Relaxed structures from a DFT study of the aqueous equilibrium [Ru(C5H7O2)(H2O)4]²⁺ ⇌ [Ru(C5H7O2)(OH)(H2O)3]⁺ + H⁺; ligand, in any protonation state: acetylacetonate

They can include metastable forms and fragments. Learned potentials proposed many of the starting structures.

A dissolved species (5 C, 15 H, 6 O and 1 Ru atoms, charge +2, doublet), relaxed in B3LYP-D4 in a continuum of water:
27
pbc="F F F"
Ru -0.701 -0.819 -0.648
C 2.923 1.392 -0.8
C 1.643 0.84 -0.25
O 1.09 -0.068 -0.981
C 1.142 1.284 0.984
C 0.028 0.767 1.664
C -0.316 1.242 3.043
O -0.753 -0.152 1.201
H 3.647 0.571 -0.928
H 3.352 2.159 -0.144
H 2.735 1.82 -1.798
H 1.72 2.048 1.502
H 0.364 2.032 3.384
H -0.268 0.39 3.741
H -1.353 1.613 3.053
O -0.655 -1.574 -2.613
O -2.627 -1.618 -0.374
O -1.551 0.939 -1.306
O 0.143 -2.594 0.001
H -2.685 -2.589 -0.336
H -1.379 -2.175 -2.862
H 0.576 -3.124 -0.692
H -1.976 1.475 -0.613
H -0.588 -0.913 -3.323
H -0.462 -3.194 0.474
H -0.944 1.534 -1.783
H -3.105 -1.284 0.405

A dissolved species (5 C, 15 H, 6 O and 1 Ru atoms, charge +2, doublet), relaxed in B3LYP-D4 in a continuum of water:
27
pbc="F F F"
Ru 0.936 0.014 0.789
C -0.397 1.468 -2.976
C -0.419 0.724 -1.675
O 0.693 0.751 -1.022
C -1.575 0.043 -1.258
C -1.704 -0.77 -0.121
C -2.974 -1.521 0.14
O -0.776 -0.962 0.755
H -1.365 1.422 -3.49
H -0.126 2.519 -2.789
H 0.384 1.04 -3.624
H -2.44 0.102 -1.917
H -3.37 -1.232 1.128
H -3.73 -1.328 -0.631
H -2.756 -2.601 0.18
O -0.077 1.644 1.537
O 1.239 -0.709 2.741
O 2.752 1.067 0.906
O 1.907 -1.623 0.006
H -0.401 1.56 2.452
H 0.379 2.501 1.474
H 0.499 -1.223 3.109
H 2.041 -1.242 2.88
H 3.554 0.529 1.029
H 2.932 1.659 0.155
H 2.781 -1.448 -0.388
H 2.014 -2.382 0.608

A dissolved species (5 C, 15 H, 6 O and 1 Ru atoms, charge +2, doublet), relaxed in B3LYP-D4 in a continuum of water:
27
pbc="F F F"
Ru 0.074 -1.173 0.482
C -2.633 1.801 -0.903
C -1.331 1.151 -0.54
O -1.434 -0.078 -0.16
C -0.125 1.863 -0.638
C 1.166 1.369 -0.391
C 2.369 2.238 -0.609
O 1.435 0.174 0.011
H -3.31 1.767 -0.035
H -2.496 2.841 -1.222
H -3.112 1.226 -1.713
H -0.195 2.894 -0.98
H 2.946 2.301 0.327
H 2.09 3.246 -0.94
H 3.021 1.771 -1.365
O -1.339 -2.631 1.042
O 0.265 -2.073 -1.35
O 1.642 -2.374 1.217
O -0.115 -0.3 2.328
H 2.534 -2.014 1.065
H -0.917 -0.52 2.834
H -0.493 -1.979 -1.954
H -1.159 -3.54 0.745
H -2.254 -2.433 0.775
H 0.644 -0.39 2.933
H 1.065 -1.845 -1.857
H 1.662 -3.292 0.897

A dissolved species (5 C, 15 H, 6 O and 1 Ru atoms, charge +2, doublet), relaxed in B3LYP-D4 in a continuum of water:
27
pbc="F F F"
Ru -1.006 -0.138 -0.765
C 2.052 2.57 0.427
C 1.247 1.307 0.359
O 0.206 1.375 -0.4
C 1.63 0.175 1.097
C 0.942 -1.046 1.183
C 1.453 -2.148 2.063
O -0.149 -1.326 0.553
H 2.934 2.459 1.069
H 1.416 3.383 0.813
H 2.367 2.857 -0.589
H 2.535 0.267 1.696
H 1.657 -3.037 1.445
H 0.671 -2.427 2.788
H 2.364 -1.856 2.598
O 0.301 -0.822 -2.19
O -2.311 -1.73 -1.217
O -2.337 0.541 0.639
O -1.937 1.077 -2.213
H 0.178 -1.741 -2.487
H 0.404 -0.271 -2.987
H -2.193 -2.519 -0.66
H -3.261 -1.521 -1.197
H -2.202 1.457 0.945
H -2.439 -0.013 1.434
H -1.615 1.996 -2.238
H -2.908 1.129 -2.166

A dissolved species (5 C, 15 H, 6 O and 1 Ru atoms, charge +2, doublet), relaxed in B3LYP-D4 in a continuum of water:
27
pbc="F F F"
Ru -0.943 -0.663 0.41
C 3.285 -0.619 -0.038
C 1.863 -0.152 -0.12
O 0.988 -1.025 0.25
C 1.559 1.135 -0.594
C 0.278 1.666 -0.814
C 0.108 3.023 -1.426
O -0.827 1.054 -0.548
H 3.514 -0.904 1.002
H 3.989 0.153 -0.371
H 3.407 -1.522 -0.658
H 2.403 1.762 -0.879
H -0.49 3.655 -0.75
H 1.073 3.506 -1.625
H -0.456 2.928 -2.368
O -1.283 -1.645 -1.367
O -1.13 -2.47 1.47
O -0.565 0.341 2.167
O -3.005 -0.32 0.646
H -1.151 -2.61 -1.348
H -2.15 -1.484 -1.782
H -0.291 -2.924 1.663
H -1.721 -3.138 1.079
H -1.291 0.895 2.506
H -0.252 -0.205 2.911
H -3.316 0.546 0.33
H -3.597 -0.985 0.252

A dissolved species (5 C, 15 H, 6 O and 1 Ru atoms, charge +2, doublet), relaxed in B3LYP-D4 in a continuum of water:
27
pbc="F F F"
Ru -0.618 -0.343 0.992
C -0.004 -1.197 -3.132
C 0.125 -0.503 -1.809
O -0.547 -1.045 -0.851
C 0.934 0.639 -1.68
C 1.178 1.373 -0.508
C 2.097 2.558 -0.529
O 0.669 1.112 0.649
H -1.066 -1.227 -3.424
H 0.579 -0.698 -3.915
H 0.335 -2.241 -3.028
H 1.441 0.98 -2.581
H 2.915 2.397 0.191
H 1.543 3.452 -0.199
H 2.516 2.733 -1.527
O -2.029 -1.853 1.399
O 0.919 -1.58 1.525
O -2.143 0.908 0.441
O -0.76 0.396 2.962
H -1.976 -2.272 2.276
H -2.054 -2.578 0.749
H 1.385 -1.372 2.355
H 0.736 -2.537 1.522
H -2.989 0.489 0.2
H -2.343 1.642 1.049
H -0.774 -0.268 3.672
H -0.068 1.038 3.202

A dissolved species with 12 outer waters (5 C, 39 H, 18 O and 1 Ru atoms, charge +2, doublet), relaxed in B3LYP-D4 in a continuum of water:
63
pbc="F F F"
Ru -0.285 0.601 -0.394
C -1.933 2.482 -3.887
C -1.872 1.657 -2.635
O -0.706 1.589 -2.09
C -3.028 1.031 -2.142
C -3.138 0.232 -0.993
C -4.462 -0.358 -0.604
O -2.166 -0.058 -0.197
H -2.939 2.497 -4.322
H -1.617 3.513 -3.657
H -1.218 2.079 -4.622
H -3.941 1.178 -2.717
H -4.748 0.021 0.391
H -5.25 -0.115 -1.327
H -4.362 -1.452 -0.518
O -0.793 2.245 0.688
O 0.22 -0.44 1.311
O 1.693 1.287 -0.46
O 0.144 -1.065 -1.474
H -1.007 2.094 1.65
H -0.241 3.075 0.563
H -0.537 -0.606 1.92
H 1.023 -0.16 1.833
H 2.406 0.594 -0.527
H 1.848 1.963 -1.163
H 0.918 -1.002 -2.111
H 0.265 -1.897 -0.918
O 3.576 -0.61 -0.647
H 3.397 -1.285 0.055
H 4.492 -0.322 -0.519
O 0.6 4.409 0.127
H 1.361 4.56 0.708
H 0.986 4.153 -0.741
O 1.429 3.26 -2.262
H 0.616 2.769 -2.514
H 1.884 3.502 -3.083
O 0.997 -5.449 -1.41
H 1.069 -6.255 -0.874
H 1.821 -5.423 -1.922
O 2.836 -2.296 1.365
H 2.699 -1.6 2.043
H 3.474 -2.92 1.746
O 0.91 1.224 4.725
H 1.227 2.077 5.058
H 0.076 1.428 4.24
O 2.365 0.094 2.761
H 2.937 0.768 2.362
H 1.928 0.533 3.54
O 2.264 -0.874 -3.024
H 2.456 -1.681 -3.524
H 2.904 -0.866 -2.274
O 0.528 -3.179 0.055
H 0.738 -4.002 -0.449
H 1.347 -2.94 0.548
O -2.199 -0.939 2.436
H -2.462 -0.707 1.519
H -2 -1.908 2.393
O -1.401 1.617 3.23
H -2.098 2.146 3.65
H -1.776 0.714 3.123
O -1.459 -3.534 1.966
H -0.738 -3.434 1.297
H -1.054 -4.017 2.702

A dissolved species (5 C, 14 H, 6 O and 1 Ru atoms, charge +1, doublet), relaxed in B3LYP-D4 in a continuum of water:
26
pbc="F F F"
Ru 1.002 -0.655 0.514
C -1.08 3.06 0.726
C -0.687 1.69 0.25
O 0.253 1.135 0.935
C -1.338 1.112 -0.853
C -1.124 -0.165 -1.401
C -1.948 -0.633 -2.567
O -0.259 -1.019 -0.979
H -1.428 2.996 1.77
H -0.196 3.717 0.717
H -1.87 3.501 0.105
H -2.112 1.716 -1.326
H -2.666 0.128 -2.896
H -2.49 -1.55 -2.285
H -1.28 -0.894 -3.404
O 2.308 -0.346 2.178
O -0.412 -1.503 1.874
O 1.752 -2.616 0.171
O 2.316 0.127 -0.661
H -0.581 -2.456 1.776
H 3.248 -0.509 1.99
H 2.719 -2.708 0.221
H 2.357 -0.363 -1.499
H -0.246 -1.35 2.82
H 2.266 0.565 2.518
H 1.496 -2.979 -0.694

A dissolved species (5 C, 14 H, 6 O and 1 Ru atoms, charge +1, doublet), relaxed in B3LYP-D4 in a continuum of water:
26
pbc="F F F"
Ru 1.04 -0.624 0.48
C -1.073 3.074 0.683
C -0.667 1.707 0.208
O 0.273 1.159 0.898
C -1.308 1.125 -0.898
C -1.085 -0.153 -1.441
C -1.905 -0.63 -2.607
O -0.215 -1 -1.015
H -1.861 3.51 0.058
H -1.429 3.005 1.724
H -0.193 3.737 0.683
H -2.084 1.722 -1.375
H -2.621 0.129 -2.945
H -2.45 -1.543 -2.318
H -1.235 -0.9 -3.439
O 2.338 -0.306 2.15
O -0.364 -1.49 1.837
O 1.859 -2.552 0.089
O 2.347 0.178 -0.69
H -0.542 -2.439 1.726
H 3.28 -0.45 1.959
H 1.254 -3.142 -0.394
H 2.403 -0.317 -1.525
H -0.193 -1.349 2.784
H 2.28 0.601 2.499
H 2.151 -3.052 0.87

A dissolved species (5 C, 14 H, 6 O and 1 Ru atoms, charge +1, doublet), relaxed in B3LYP-D4 in a continuum of water:
26
pbc="F F F"
Ru 1.056 0.895 -0.206
C 0.064 -2.859 1.621
C -0.113 -1.562 0.882
O 0.952 -0.855 0.778
C -1.382 -1.211 0.38
C -1.74 -0.033 -0.294
C -3.164 0.178 -0.725
O -0.938 0.932 -0.588
H 0.84 -3.461 1.12
H -0.868 -3.435 1.674
H 0.423 -2.65 2.642
H -2.182 -1.929 0.555
H -3.193 0.343 -1.815
H -3.808 -0.672 -0.467
H -3.556 1.092 -0.249
O 0.665 1.919 1.555
O 1.218 2.788 -1.191
O 1.272 -0.192 -1.96
O 2.984 0.974 0.083
H 1.133 1.582 2.339
H 0.838 2.876 1.519
H 0.62 2.898 -1.949
H 2.11 2.971 -1.532
H 1.791 -1.01 -1.868
H 1.653 0.294 -2.712
H 3.322 0.125 0.41

A dissolved species (5 C, 14 H, 6 O and 1 Ru atoms, charge +1, doublet), relaxed in B3LYP-D4 in a continuum of water:
26
pbc="F F F"
Ru 0.207 -0.953 -0.862
C -0.718 -0.058 3.204
C -0.448 0.152 1.741
O -0.156 -0.921 1.091
C -0.514 1.443 1.189
C -0.259 1.819 -0.141
C -0.338 3.264 -0.545
O 0.058 1.014 -1.095
H -0.967 0.88 3.715
H -1.548 -0.773 3.323
H 0.17 -0.507 3.677
H -0.774 2.248 1.876
H -0.617 3.912 0.296
H 0.637 3.584 -0.945
H -1.076 3.377 -1.356
O -1.655 -1.186 -1.305
O 2.286 -0.682 -0.446
O 0.493 -3.05 -0.631
O 0.709 -1.02 -2.938
H -2.08 -1.795 -0.678
H 2.848 -0.438 -1.201
H 2.734 -1.418 0.005
H 0.111 -3.603 -1.333
H 0.135 -3.399 0.204
H 0.248 -1.708 -3.448
H 0.516 -0.183 -3.396

A dissolved species (5 C, 14 H, 6 O and 1 Ru atoms, charge +1, doublet), relaxed in B3LYP-D4 in a continuum of water:
26
pbc="F F F"
Ru -1.343 0.054 0.227
C 2.272 2.314 0.222
C 1.318 1.184 -0.037
O 0.14 1.353 0.456
C 1.741 0.054 -0.757
C 0.997 -1.105 -1.043
C 1.636 -2.246 -1.783
O -0.231 -1.302 -0.71
H 2.377 2.46 1.31
H 3.26 2.128 -0.217
H 1.855 3.246 -0.193
H 2.771 0.064 -1.11
H 2.673 -2.026 -2.064
H 1.613 -3.148 -1.15
H 1.048 -2.469 -2.688
O -1.872 0.818 -1.465
O -2.958 -1.338 0.041
O -2.552 1.473 1.264
O -0.85 -0.849 2.099
H -1.843 1.788 -1.419
H -0.449 -1.734 2.053
H -3.121 1.108 1.963
H -2.668 -2.231 -0.211
H -3.501 -1.453 0.84
H -0.281 -0.322 2.685
H -2.032 2.178 1.687

A dissolved species (5 C, 14 H, 6 O and 1 Ru atoms, charge +1, doublet), relaxed in B3LYP-D4 in a continuum of water:
26
pbc="F F F"
Ru 0.209 1.155 -0.581
C -2.829 -1.121 1.367
C -1.464 -0.699 0.9
O -1.454 0.347 0.149
C -0.331 -1.439 1.279
C 1.003 -1.214 0.896
C 2.088 -2.144 1.359
O 1.408 -0.251 0.144
H -3.303 -0.287 1.91
H -2.788 -2.004 2.015
H -3.461 -1.34 0.491
H -0.509 -2.3 1.921
H 1.698 -2.944 2
H 2.851 -1.571 1.909
H 2.585 -2.589 0.481
O -1.054 2.668 -1.416
O 0.396 2.251 0.996
O 1.966 2.024 -1.417
O -0.051 -0.022 -2.344
H -1.992 2.412 -1.45
H 2.728 1.42 -1.434
H 1.317 2.239 1.307
H 0.728 -0.126 -2.916
H -0.825 2.955 -2.316
H 1.876 2.365 -2.324
H -0.792 0.217 -2.927

A dissolved species with 12 outer waters (5 C, 38 H, 18 O and 1 Ru atoms, charge +1, doublet), relaxed in B3LYP-D4 in a continuum of water:
62
pbc="F F F"
Ru -0.863 -0.066 -0.036
C -1.787 -3.752 1.984
C -1.988 -2.485 1.204
O -0.909 -1.856 0.904
C -3.289 -2.081 0.845
C -3.663 -0.98 0.061
C -5.109 -0.767 -0.286
O -2.852 -0.101 -0.424
H -1.216 -4.468 1.37
H -2.739 -4.211 2.279
H -1.183 -3.538 2.88
H -4.099 -2.725 1.184
H -5.233 -0.848 -1.378
H -5.764 -1.495 0.207
H -5.406 0.255 -0.002
O -1.308 0.814 1.772
O -0.822 1.84 -0.978
O -0.585 -1.048 -1.81
O 1.089 0.097 0.321
H -0.815 0.384 2.54
H -1.104 1.784 1.781
H -0.101 1.951 -1.654
H -0.695 2.55 -0.306
H 0.217 -1.637 -1.895
H -0.699 -0.52 -2.659
H 1.398 -0.587 0.935
O 2.628 0.07 -1.81
H 2.489 -0.841 -2.133
H 2.073 0.094 -0.973
O 4.152 3.27 0.081
H 4.551 2.489 -0.38
H 4.855 3.614 0.652
O -0.463 3.317 1.281
H -0.663 4.207 1.606
H 0.51 3.155 1.419
O 1.601 -2.569 -1.953
H 1.547 -3.365 -2.502
H 1.657 -2.881 -1.013
O 1.043 1.954 -2.915
H 1.527 2.767 -3.122
H 1.716 1.289 -2.611
O -3.424 1.141 -2.863
H -3.538 2.093 -2.726
H -3.275 0.773 -1.963
O 5.082 1.073 -1.265
H 4.222 0.622 -1.471
H 5.56 0.455 -0.691
O 1.552 -3.082 0.709
H 1.544 -3.99 1.045
H 0.647 -2.732 0.878
O -0.009 -0.372 3.719
H 0.857 0.105 3.81
H 0.216 -1.252 3.377
O 2.254 1.12 3.915
H 3.079 0.611 3.937
H 2.262 1.592 3.042
O 1.997 2.321 1.492
H 1.691 1.512 0.995
H 2.779 2.671 0.999
O -1.003 0.398 -3.966
H -0.33 1.088 -3.785
H -1.863 0.772 -3.653
